Relaxed structures from a DFT study of one NH3 molecule in hydrogenated amorphous silicon carbonitride (SiCN:H) with 21% H (modelled as Si46N32C26H28)

They can include metastable forms, forms that only their symmetry keeps from distorting, and reference structures, such as a clean host or a free molecule. Many lattices were held, and may come from another functional. Learned potentials proposed many of the starting structures, and made any amorphous part.

A cell of the film with one added NH3 (26 C, 31 H, 33 N and 46 Si atoms), relaxed in r2SCAN+rVV10:
136
Lattice="11.1336 0.1343 0.0898 0.134 11.1444 -0.0813 0.0886 -0.0813 11.3627" pbc="T T T"
H 8.029 1.871 0.116
H 3.125 3.108 0.117
H 4.33 6.567 0.233
H 1.183 1.504 0.287
H 9.987 1.723 0.293
C 9.489 6.241 0.264
N 8.12 2.8 0.524
Si 7.704 5.965 0.545
C 10.998 10.091 0.504
C 4.763 10.602 0.506
H 10.197 5.456 0.557
Si 1.604 10.269 0.67
C 8.187 10.249 0.845
N 6.938 7.494 0.853
Si 3.506 1.044 1.039
C 1.649 0.903 1.067
Si 6.38 3.451 1.06
C 9.635 7.55 1.111
Si 6.57 11.158 1.131
Si 4.097 8.809 1.266
H 8.71 2.68 1.35
N 6.266 1.77 1.611
Si 7.991 8.555 1.636
N 7.471 4.763 1.759
H 4.875 5.244 1.841
Si 9.858 10.614 1.813
H 1.031 6.335 1.951
C 2.473 9.36 2.039
H 3.985 3.764 2.131
C 4.989 4.203 2.185
N 10.222 0.99 2.66
Si 0.931 1.226 2.739
N 0.492 6.389 2.813
Si 10.091 7.265 2.784
N 4.819 8.207 2.755
N 6.357 10.829 2.751
C 3.751 1.236 2.863
Si 5.534 1.203 3.074
N 10.43 9.153 3.14
N 1.584 2.909 3.301
N 9.841 3.705 3.319
Si 8.402 4.654 3.26
Si 3.248 10.665 3.334
Si 1.12 9.248 3.404
Si 5.86 9.428 3.478
N 8.9 6.295 3.605
C 7.546 8.668 3.615
C 1.484 10.969 3.844
Si 9.706 2.04 3.935
Si 5.499 4.512 4.012
N 3.004 6.126 4.08
H 10.068 9.428 4.067
H 8.122 9.471 4.09
Si 3.066 2.437 4.179
Si 0.29 3.733 4.215
Si 4.317 7.255 4.17
Si 1.358 6.536 4.27
C 5.823 6.302 4.46
Si 7.566 7.039 4.482
C 4.536 10.169 4.547
C 7.185 3.974 4.64
N 5.777 1.521 4.706
N 1.262 8.193 4.78
N 11.018 2.41 5.047
N 8.662 1.422 5.193
C 4.182 3.755 5.217
Si 7.153 2.228 5.409
Si 4.541 0.61 5.548
N 2.906 1.342 5.547
Si 2.9 5.035 5.478
C 0.926 5.132 5.453
H 5.736 6.13 5.547
Si 1.489 0.246 5.666
H 9.817 4.579 5.904
C 3.908 7.894 6.036
N 8.015 6.594 6.124
H 6.419 8.865 6.09
Si 5 9.349 6.126
Si 9.995 1.992 6.339
Si 7.656 4.865 6.305
Si 2.142 8.466 6.299
N 11.111 0.526 6.545
C 9.215 3.911 6.527
N 2.326 10.139 6.632
H 4.229 7.071 6.68
H 3.148 5.591 6.829
H 7.515 7.112 6.85
N 6.463 2.168 7.043
H 9.949 9.119 6.979
Si 5.241 3.445 7.083
C 5.068 10.975 7.068
Si 0.585 5.764 7.41
N 6.375 4.712 7.567
C 1.06 7.599 7.621
H 8.818 10.994 7.78
Si 3.373 10.824 7.876
Si 6.313 0.726 8.036
H 2.399 2.017 8.014
Si 0.41 0.59 8.071
N 10.315 2.179 8.123
H 1.586 4.902 8.1
Si 9.676 3.991 8.217
Si 10.743 8.901 8.219
C 2.12 1.098 8.528
N 4.303 3.122 8.496
H 1.695 7.543 8.528
H 3.499 3.736 8.625
N 10.309 5.543 8.615
C 8.015 0.238 8.655
N 11.318 10.418 8.911
N 3.926 9.773 9.118
Si 8.96 1.806 9.228
N 8.389 3.478 9.236
Si 6.914 4.472 9.315
N 5.574 0.879 9.635
H 2.232 1.274 9.602
C 9.644 8.332 9.644
H 3.207 9.37 9.713
Si 9.268 6.519 9.752
Si 4.92 2.442 10.005
C 7.367 6.1 10.006
N 6.669 9.256 9.978
Si 8.408 9.907 10.049
Si 5.266 10.373 10.078
H 11.087 2.181 10.345
H 3.745 7.575 10.382
Si 10.473 10.843 10.358
C 10.242 1.527 10.59
N 6.026 3.622 10.607
Si 6.332 7.643 10.625
H 2.322 9.756 10.787
H 0.862 7.447 10.912
N 3.764 2.208 11.223
H 8.72 3.303 11.221
C 4.499 7.5 11.173
Si 10.713 8.322 11.247

A cell of the film (26 C, 28 H, 32 N and 46 Si atoms), relaxed in r2SCAN+rVV10:
132
Lattice="11.1336 0.1343 0.0898 0.134 11.1444 -0.0813 0.0886 -0.0813 11.3627" pbc="T T T"
H 1.314 7.651 0.046
Si 11.029 8.271 0.047
H 10.192 2.38 0.119
H 2.918 3.205 0.06
C 9.479 6.146 0.194
H 4.363 6.661 0.266
C 10.912 10.116 0.292
Si 7.66 6.011 0.369
H 1.01 1.694 0.46
H 10.024 5.228 0.457
C 4.659 10.706 0.485
C 8.072 10.412 0.635
N 7.082 7.623 0.723
Si 1.467 10.461 0.678
H 8.62 2.242 0.784
Si 5.976 3.584 0.937
Si 6.347 0.142 1.093
Si 9.558 0.196 1.077
Si 3.38 1.175 1.067
C 9.842 7.39 1.09
C 1.498 1.076 1.224
Si 4.068 8.92 1.231
N 6.173 1.897 1.423
N 7.17 4.75 1.403
Si 8.191 8.627 1.509
H 0.772 4.84 1.887
H 4.65 5.325 1.958
C 2.431 9.472 2.02
C 4.768 4.268 2.244
H 3.75 3.868 2.295
N 8.644 2.959 2.52
N 10.163 0.703 2.637
Si 10.19 6.531 2.639
N 0.223 5.102 2.705
N 4.856 8.313 2.689
N 6.439 10.934 2.655
C 3.782 1.293 2.865
Si 0.71 1.308 2.959
Si 5.57 1.29 2.987
Si 7.999 4.378 2.951
N 8.742 5.927 3.316
Si 5.984 9.497 3.375
Si 3.269 10.758 3.352
Si 9.291 1.875 3.514
N 1.797 2.966 3.486
C 7.706 8.652 3.451
Si 1.27 9.244 3.508
N 11.059 7.756 3.594
Si 0.55 3.977 4.032
N 2.942 6.284 4.024
H 8.358 9.37 3.976
C 1.463 11.022 3.955
Si 5.445 4.558 4.061
Si 4.35 7.358 4.12
Si 7.633 6.929 4.246
Si 3.21 2.481 4.258
N 10.704 2.645 4.29
C 5.838 6.35 4.367
Si 1.298 6.76 4.395
H 10.497 8.114 4.38
C 4.635 10.202 4.506
N 5.785 1.554 4.641
C 7.114 3.982 4.672
N 1.593 8.37 4.941
N 8.626 1.412 5.114
C 4.179 3.85 5.273
Si 7.128 2.241 5.385
Si 2.918 5.169 5.431
Si 4.635 0.615 5.545
C 0.961 5.234 5.478
H 5.831 6.243 5.464
N 3.043 1.361 5.594
Si 1.603 0.362 5.751
Si 10.029 2.182 5.848
N 8.2 6.518 5.879
H 6.669 9.061 5.999
H 10.056 4.535 6.1
C 4.172 7.953 6.055
Si 5.215 9.42 6.087
Si 7.759 4.833 6.218
Si 2.454 8.535 6.391
N 0.19 1.106 6.466
C 9.388 3.8 6.57
H 7.901 7.142 6.631
H 3.219 5.77 6.746
H 4.508 7.147 6.712
N 2.326 10.225 6.704
H 10.159 8.612 6.922
N 6.398 2.227 7.001
Si 5.245 3.564 7.027
C 5.115 10.988 7.088
Si 0.74 5.71 7.414
N 6.465 4.764 7.496
C 1.434 7.516 7.619
Si 3.376 10.918 7.905
H 8.609 0.161 8.132
Si 6.23 0.871 8.083
H 1.715 4.784 8.061
Si 11.104 8.74 8.071
Si 0.297 0.838 8.179
H 2.339 2.099 8.271
Si 9.778 3.834 8.344
N 4.233 3.269 8.404
H 3.407 3.866 8.451
N 10.418 5.469 8.546
H 1.988 7.45 8.572
N 11.121 10.45 8.591
C 2.082 1.108 8.651
N 10.377 2.229 8.844
C 7.875 0.533 8.87
N 3.814 9.77 9.102
N 8.38 3.613 9.336
Si 6.933 4.579 9.261
N 5.331 0.972 9.596
H 2.176 1.168 9.74
Si 8.857 1.957 9.692
Si 9.474 6.487 9.707
C 10.38 8.088 9.669
H 3.043 9.448 9.685
Si 4.751 2.562 9.935
C 7.384 6.243 9.872
N 6.518 9.356 9.862
Si 10.217 9.926 9.964
Si 8.009 10.275 10.075
Si 5.094 10.45 10.058
H 3.778 7.613 10.368
N 5.917 3.7 10.508
Si 6.342 7.737 10.558
H 2.367 10.131 10.847
N 3.645 2.353 11.231
C 4.523 7.578 11.17
C 9.389 1.657 11.42

A cell of the film with one added NH3 (26 C, 31 H, 33 N and 46 Si atoms), relaxed in r2SCAN+rVV10:
136
Lattice="11.3335 0.0023 -0.0803 0.0021 11.3326 0.0532 -0.0801 0.0533 11.3846" pbc="T T T"
C 6.968 3.168 0.124
N 0.354 1.238 0.287
H 0.013 5.267 0.328
Si 3.253 4.609 0.645
H 6.862 4.094 0.69
Si 10.395 4.253 0.765
H 4.749 4.661 0.775
H 2.664 10.932 0.818
H 8.267 5.617 1.028
C 2.609 2.931 1.055
N 7.104 0.037 1.231
N 4.915 1.429 1.338
N 9.25 1.444 1.299
Si 6.546 1.763 1.411
C 9.884 9.938 1.415
H 1.66 3.213 1.549
Si 10.913 1.528 1.692
C 8.953 5.047 1.666
Si 8.71 11.209 1.908
N 11.109 3.272 1.985
H 1.543 5.756 2.072
C 2.599 5.477 2.209
H 10.306 9.305 2.202
Si 3.739 2.2 2.321
H 9.466 5.813 2.285
H 3.137 6.409 2.438
H 6.515 8.217 2.414
H 1.959 0.653 2.835
N 7.068 2.588 2.793
N 2.968 0.785 2.891
H 8.197 8.3 2.934
Si 8.025 4.103 3.031
H 6.02 5.347 2.998
C 7.161 8.319 3.298
H 2.294 8.551 3.309
C 11.193 1.048 3.547
Si 10.902 2.994 3.666
N 4.211 3.359 3.65
C 8.304 11.263 3.716
C 6.71 5.136 3.843
Si 2.753 4.423 3.856
N 4.928 9.987 3.895
Si 7.879 1.785 4.114
Si 6.761 10.014 4.051
Si 3.761 11.315 4.231
C 9.129 3.241 4.288
N 2.493 8.518 4.309
Si 10.121 11.061 4.428
C 1.306 3.38 4.54
Si 6.877 6.947 4.552
Si 5.672 3.689 4.704
H 4.663 0.98 4.793
H 2.42 6.487 4.801
Si 4.192 8.675 4.824
N 10.857 9.441 4.856
Si 1.198 1.442 4.975
N 2.936 5.642 5.086
N 5.206 7.245 5.111
N 6.732 2.261 5.404
Si 1.322 9.304 5.436
C 2.239 11.2 5.372
N 8.263 7.289 5.665
Si 9.828 8.263 5.83
N 6.924 10.135 5.773
N 9.68 0.254 5.954
Si 8.999 3.96 6.031
N 10.478 4.795 5.971
Si 4.294 6.04 6.047
H 10.859 7.25 5.998
Si 0.636 3.898 6.237
N 5.135 4.554 6.184
C 4.067 9.308 6.515
C 0.468 2.059 6.641
H 10.571 5.608 6.568
Si 8.376 10.625 6.567
H 3.313 3.117 6.73
N 7.743 4.918 6.896
N 1.529 8.524 6.943
Si 5.668 10.083 6.95
Si 3.058 10.842 6.981
Si 10.189 1.475 7.062
Si 7.368 1.914 7.05
N 8.944 2.625 7.094
Si 8.334 6.476 7.23
H 1.628 5.844 7.4
C 9.149 9.158 7.364
Si 6.197 4.366 7.532
Si 3.064 8.287 7.633
N 7.709 0.317 7.674
C 1.214 4.888 7.725
H 9.746 6.462 7.668
N 3.886 6.684 7.705
C 4.631 0.079 7.784
C 3.175 2.754 7.753
H 10.088 9.442 7.909
Si 1.649 1.708 8.023
C 6.244 2.69 8.155
Si 4.631 1.813 8.322
H 0.278 5.124 8.257
C 1.774 11.192 8.301
N 6.215 9.284 8.409
C 10.321 0.836 8.832
N 7.649 7.064 8.76
Si 7.842 8.787 8.755
Si 0.125 10.792 8.838
Si 2.248 3.961 8.929
Si 8.663 0.169 9.119
N 5.557 4.856 9.118
Si 4.277 5.961 9.234
Si 4.888 10.083 9.197
N 3.367 9.095 9.316
H 7.114 1.657 9.521
H 8.162 6.535 9.472
C 1.287 2.561 9.642
Si 5.893 3.265 9.916
H 6.002 7.382 9.886
Si 2.138 10.225 9.913
N 4.601 2.069 10.078
C 8.472 9.859 10.132
C 7.76 1.159 10.229
Si 10.97 2.095 10.159
C 2.88 5.241 10.213
H 2.026 5.941 10.185
N 0.368 9.798 10.18
N 5.109 7.166 10.375
H 4.535 8.009 10.53
N 5.427 10.712 10.687
N 9.853 3.302 10.753
Si 7.102 10.948 11.031
H 10.232 7.9 11.059
Si 10.099 9.386 11.136
C 2.758 0.083 11.15
Si 4.455 0.745 11.191
Si 1.876 1.734 11.219
Si 8.508 2.37 11.309
H 5.32 6.685 11.254

A cell of the film with one added NH3 (26 C, 31 H, 33 N and 46 Si atoms), relaxed in r2SCAN+rVV10:
136
Lattice="11.3335 0.0023 -0.0803 0.0021 11.3326 0.0532 -0.0801 0.0533 11.3846" pbc="T T T"
C 6.999 3.164 0.116
N 0.36 1.211 0.295
H 0.04 5.193 0.316
H 7.157 4.116 0.623
H 5.5 4.402 0.635
Si 3.003 4.659 0.651
Si 10.405 4.205 0.77
H 2.689 10.926 0.822
H 5.033 5.952 1.032
C 2.597 2.924 1.062
N 4.783 4.963 1.121
H 8.345 5.661 1.077
N 7.101 0.031 1.258
N 9.25 1.417 1.309
N 4.929 1.455 1.339
Si 6.567 1.757 1.429
C 9.906 9.945 1.445
H 1.643 3.132 1.593
Si 10.916 1.474 1.705
C 8.999 5.036 1.698
Si 8.707 11.188 1.935
N 11.119 3.224 1.998
H 4.836 4.668 2.12
C 2.363 5.465 2.24
H 1.278 5.632 2.205
H 10.297 9.284 2.226
Si 3.736 2.188 2.322
H 9.55 5.765 2.33
H 2.813 6.452 2.426
H 6.517 8.211 2.448
N 7.078 2.599 2.805
H 1.969 0.646 2.857
N 2.979 0.777 2.901
H 6.126 5.417 3.042
H 8.205 8.3 2.952
Si 8.068 4.095 3.063
C 7.172 8.311 3.325
H 2.331 8.603 3.319
C 11.201 1.014 3.57
N 4.221 3.415 3.603
Si 10.915 2.95 3.68
C 8.304 11.25 3.744
Si 2.708 4.417 3.883
C 6.767 5.134 3.893
N 4.943 9.991 3.927
Si 7.883 1.77 4.125
Si 6.77 10 4.092
C 9.148 3.203 4.304
N 2.514 8.513 4.319
Si 3.777 11.315 4.254
Si 10.127 11.03 4.454
C 1.314 3.341 4.565
Si 6.919 6.949 4.597
Si 5.695 3.693 4.724
H 4.669 1.005 4.792
H 2.435 6.503 4.798
Si 4.212 8.669 4.854
N 10.87 9.417 4.87
Si 1.204 1.411 5.005
N 2.943 5.649 5.075
N 5.225 7.231 5.124
N 6.735 2.253 5.41
C 2.262 11.19 5.395
Si 1.335 9.288 5.451
N 8.325 7.253 5.661
N 6.931 10.092 5.816
Si 9.855 8.234 5.856
N 9.691 0.204 5.988
Si 9.011 3.932 6.043
N 10.491 4.763 5.964
H 10.907 7.241 6.024
Si 4.293 6.036 6.066
N 5.135 4.544 6.189
Si 0.638 3.865 6.257
H 10.585 5.594 6.538
C 4.08 9.29 6.542
Si 8.385 10.574 6.609
C 0.466 2.031 6.661
H 3.33 3.087 6.75
N 7.761 4.896 6.889
N 1.537 8.508 6.952
Si 5.676 10.054 7.012
Si 3.072 10.818 7.015
Si 10.189 1.438 7.083
Si 7.374 1.889 7.06
N 8.95 2.593 7.099
Si 8.396 6.44 7.25
H 1.65 5.815 7.391
C 9.157 9.105 7.414
Si 6.21 4.364 7.53
H 9.817 6.435 7.637
N 7.709 0.291 7.69
C 1.226 4.867 7.727
N 3.874 6.66 7.707
Si 3.068 8.265 7.655
C 4.635 0.044 7.841
C 3.183 2.726 7.772
Si 1.653 1.684 8.04
H 10.093 9.383 7.966
C 6.246 2.684 8.147
Si 4.639 1.784 8.344
H 0.293 5.118 8.256
C 1.767 11.172 8.317
N 6.211 9.251 8.468
N 7.728 7.015 8.723
Si 7.824 8.713 8.8
C 10.314 0.807 8.854
Si 2.263 3.951 8.934
Si 0.121 10.764 8.857
Si 8.656 0.12 9.14
N 5.603 4.887 9.13
H 6.959 6.511 9.158
Si 4.337 6.06 9.296
N 3.339 9.063 9.324
Si 4.873 9.992 9.269
H 7.084 1.601 9.542
C 1.29 2.55 9.653
Si 5.934 3.265 9.888
Si 2.138 10.196 9.926
N 4.64 2.076 10.097
H 2.065 5.978 10.123
C 7.742 1.111 10.241
Si 10.975 2.065 10.165
C 2.884 5.238 10.215
H 4.868 7.15 10.158
N 0.367 9.781 10.207
C 8.47 9.819 10.162
N 5.42 10.685 10.731
N 9.851 3.261 10.762
H 10.254 7.883 11.13
Si 7.095 10.903 11.062
C 2.772 0.078 11.153
Si 4.471 0.738 11.195
Si 1.876 1.712 11.22
Si 10.106 9.364 11.165
Si 8.518 2.309 11.3

A cell of the film with one added NH3 (26 C, 31 H, 33 N and 46 Si atoms), relaxed in r2SCAN+rVV10:
136
Lattice="11.3335 0.0023 -0.0803 0.0021 11.3326 0.0532 -0.0801 0.0533 11.3846" pbc="T T T"
C 7.077 3.216 0.044
H 10.451 8.055 0.029
N 0.449 1.23 0.157
H 0.189 5.143 0.274
H 7.231 4.169 0.552
H 5.577 4.465 0.557
Si 3.075 4.679 0.578
Si 10.555 4.146 0.727
H 2.786 10.967 0.75
C 2.681 2.942 0.985
H 8.521 5.647 0.994
H 5.084 5.998 0.983
N 4.853 5.003 1.055
N 7.171 0.04 1.213
N 5.022 1.486 1.263
N 9.28 1.538 1.26
Si 6.655 1.805 1.362
C 10.284 10.426 1.382
H 1.708 3.12 1.514
Si 10.971 1.214 1.587
C 9.149 5.016 1.636
N 11.257 3.117 1.893
Si 8.763 11.321 1.896
H 4.91 4.692 2.049
H 1.355 5.647 2.146
H 10.673 9.714 2.127
Si 3.822 2.211 2.242
C 2.44 5.484 2.171
H 9.703 5.735 2.276
H 2.891 6.47 2.357
H 6.675 8.239 2.377
H 2.067 0.679 2.813
N 3.082 0.789 2.825
N 7.143 2.63 2.758
H 8.352 8.328 2.94
Si 8.188 4.105 2.992
H 6.255 5.439 2.959
C 7.304 8.344 3.273
H 2.442 8.614 3.261
N 4.317 3.44 3.52
C -0.026 0.976 3.609
Si 11.027 2.889 3.552
C 8.394 11.285 3.699
Si 2.797 4.427 3.807
C 6.887 5.158 3.819
N 5.054 10.013 3.87
Si 6.875 10.027 4.043
Si 7.971 1.799 4.071
C 9.262 3.196 4.221
Si 3.882 11.34 4.185
N 2.622 8.532 4.262
Si 10.228 11.038 4.422
C 1.412 3.337 4.478
Si 7.032 6.967 4.537
Si 5.798 3.712 4.634
H 4.772 1.03 4.725
H 2.529 6.514 4.725
Si 4.322 8.69 4.794
N 10.963 9.42 4.817
Si 1.3 1.417 4.943
N 3.041 5.662 4.998
N 5.332 7.248 5.051
C 2.373 11.205 5.332
N 6.83 2.276 5.351
Si 1.442 9.308 5.391
N 8.429 7.275 5.615
Si 9.959 8.244 5.817
N 7.043 10.099 5.767
N 9.792 0.203 5.948
N 10.586 4.784 5.876
Si 9.114 3.945 5.955
Si 4.392 6.051 5.987
H 11.014 7.258 5.999
N 5.237 4.562 6.106
Si 0.732 3.879 6.158
H 10.681 5.602 6.466
C 4.193 9.305 6.485
C 0.563 2.048 6.589
Si 8.487 10.584 6.574
H 3.439 3.097 6.661
N 7.861 4.913 6.815
N 1.641 8.535 6.894
Si 3.184 10.837 6.949
Si 10.287 1.461 7.012
Si 7.473 1.911 6.998
N 9.047 2.612 7.021
Si 5.789 10.067 6.962
Si 8.499 6.448 7.199
H 1.738 5.839 7.287
Si 6.308 4.383 7.449
C 9.267 9.121 7.381
N 7.802 0.312 7.64
C 1.327 4.887 7.625
H 9.919 6.434 7.585
N 3.972 6.679 7.632
Si 3.172 8.284 7.59
C 3.289 2.744 7.686
C 4.743 0.061 7.781
H 10.207 9.401 7.925
Si 1.755 1.713 7.959
C 6.346 2.709 8.082
H 0.395 5.129 8.161
C 1.87 11.197 8.245
Si 4.741 1.806 8.271
N 6.33 9.274 8.429
N 7.84 7.029 8.679
C 10.406 0.837 8.777
Si 2.364 3.981 8.839
Si 7.945 8.728 8.77
Si 0.221 10.805 8.774
N 5.697 4.914 9.047
Si 8.752 0.162 9.088
H 7.062 6.531 9.107
Si 4.431 6.082 9.221
Si 4.979 10.013 9.213
N 3.439 9.088 9.262
H 7.158 1.613 9.489
C 1.387 2.588 9.558
Si 6.019 3.302 9.815
Si 2.247 10.236 9.852
N 4.732 2.105 10.021
H 2.157 6 10.036
Si 11.069 2.109 10.068
C 2.976 5.262 10.135
H 4.965 7.172 10.083
N 0.465 9.829 10.137
C 8.595 9.855 10.141
C 7.831 1.148 10.191
N 9.945 3.295 10.666
N 5.52 10.716 10.671
Si 7.19 10.94 11.01
C 2.869 0.113 11.077
Si 4.564 0.774 11.122
Si 1.961 1.747 11.13
Si 10.289 9.569 11.137
Si 8.601 2.383 11.222

A cell of the film with one added NH3 (26 C, 31 H, 33 N and 46 Si atoms), relaxed in r2SCAN+rVV10:
136
Lattice="11.3335 0.0023 -0.0803 0.0021 11.3326 0.0532 -0.0801 0.0533 11.3846" pbc="T T T"
Si 8.494 2.292 -0.044
C 6.857 3.139 0.135
H 10.222 8.093 0.143
N 0.262 1.245 0.265
H 1.081 4.967 0.379
Si 2.499 4.667 0.591
H 6.733 4.065 0.698
Si 10.131 4.27 0.752
H 2.616 10.92 0.814
H 7.913 5.565 1.024
C 2.482 2.893 1.099
N 6.987 0.015 1.246
N 4.806 1.403 1.326
N 9.182 1.498 1.362
Si 6.416 1.766 1.416
C 10.072 10.366 1.439
Si 10.781 0.812 1.6
H 1.506 3.06 1.634
C 8.677 5.049 1.616
N 11.085 3.726 1.968
Si 8.525 11.313 1.983
H 9.197 5.836 2.2
H 10.426 9.615 2.16
Si 3.653 2.19 2.324
C 2.789 5.499 2.266
H 3.786 5.95 2.4
H 2.074 6.329 2.369
H 6.488 8.196 2.428
N 6.954 2.551 2.805
H 1.897 0.642 2.872
N 2.909 0.756 2.903
Si 7.915 4.071 3.036
H 5.942 5.327 3.032
H 8.163 8.274 3.01
C 7.11 8.299 3.328
H 2.259 8.514 3.325
C 11.14 1.003 3.487
Si 10.858 3.006 3.455
N 4.154 3.316 3.668
C 8.2 11.25 3.77
Si 2.708 4.389 3.866
C 6.627 5.101 3.877
N 4.867 9.958 3.929
Si 7.79 1.777 4.128
Si 6.678 9.976 4.109
C 9.072 3.188 4.228
N 2.434 8.483 4.329
Si 3.698 11.289 4.252
C 1.251 3.319 4.477
Si 10.053 11.047 4.458
Si 6.82 6.91 4.579
Si 5.591 3.664 4.728
H 4.598 0.95 4.824
H 2.343 6.431 4.836
N 10.783 9.417 4.841
Si 1.133 1.417 4.945
Si 4.132 8.636 4.853
N 2.866 5.59 5.121
N 5.146 7.21 5.129
N 6.659 2.242 5.42
Si 1.265 9.284 5.446
C 2.172 11.168 5.383
N 8.238 7.245 5.657
Si 9.769 8.228 5.831
N 6.864 10.073 5.828
N 10.43 4.76 5.9
N 9.626 0.198 5.989
Si 8.953 3.924 5.969
H 10.83 7.245 5.994
Si 4.221 6.009 6.082
Si 0.58 3.857 6.166
N 5.072 4.524 6.207
H 10.528 5.588 6.475
C 4.003 9.272 6.541
C 0.401 2.03 6.616
Si 8.316 10.573 6.613
H 3.255 3.052 6.707
N 7.709 4.886 6.87
N 1.454 8.509 6.959
Si 5.602 10.028 7.011
Si 3 10.808 6.999
Si 10.126 1.459 7.054
Si 7.306 1.895 7.055
N 8.883 2.601 7.056
Si 8.341 6.422 7.236
H 1.511 5.826 7.371
C 9.096 9.103 7.409
Si 6.165 4.346 7.526
H 9.771 6.42 7.606
N 7.646 0.294 7.694
C 3.121 2.702 7.734
C 1.156 4.84 7.679
N 3.815 6.651 7.713
Si 2.992 8.243 7.651
H 10.044 9.379 7.943
C 4.568 11.353 7.887
Si 1.572 1.699 8.015
C 6.182 2.667 8.162
H 0.194 5.009 8.192
Si 4.574 1.768 8.324
C 1.689 11.176 8.304
N 6.156 9.227 8.473
C 10.245 0.839 8.836
N 7.743 6.994 8.769
Si 7.778 8.708 8.801
Si 0.039 10.793 8.817
Si 2.24 3.958 8.891
Si 8.59 0.161 9.136
N 5.603 4.893 9.118
H 6.943 6.507 9.176
Si 4.339 6.057 9.3
N 3.252 9.058 9.32
Si 4.799 9.971 9.261
H 7.041 1.639 9.55
C 1.215 2.579 9.638
Si 5.824 3.268 9.903
Si 2.069 10.211 9.904
H 2.154 6.003 10.027
N 4.529 2.064 10.069
H 4.86 7.177 10.121
Si 10.888 2.113 10.156
C 2.922 5.214 10.17
H 11.089 5.452 10.203
N 0.257 9.803 10.186
C 8.418 9.84 10.175
C 7.681 1.128 10.258
H 9.546 5.983 10.43
N 9.728 3.273 10.735
N 5.337 10.686 10.713
N 10.426 5.755 10.921
Si 7.004 10.925 11.041
C 2.668 0.074 11.14
Si 10.085 9.576 11.143
Si 4.365 0.736 11.172
Si 1.788 1.729 11.224
H 10.774 6.633 11.322
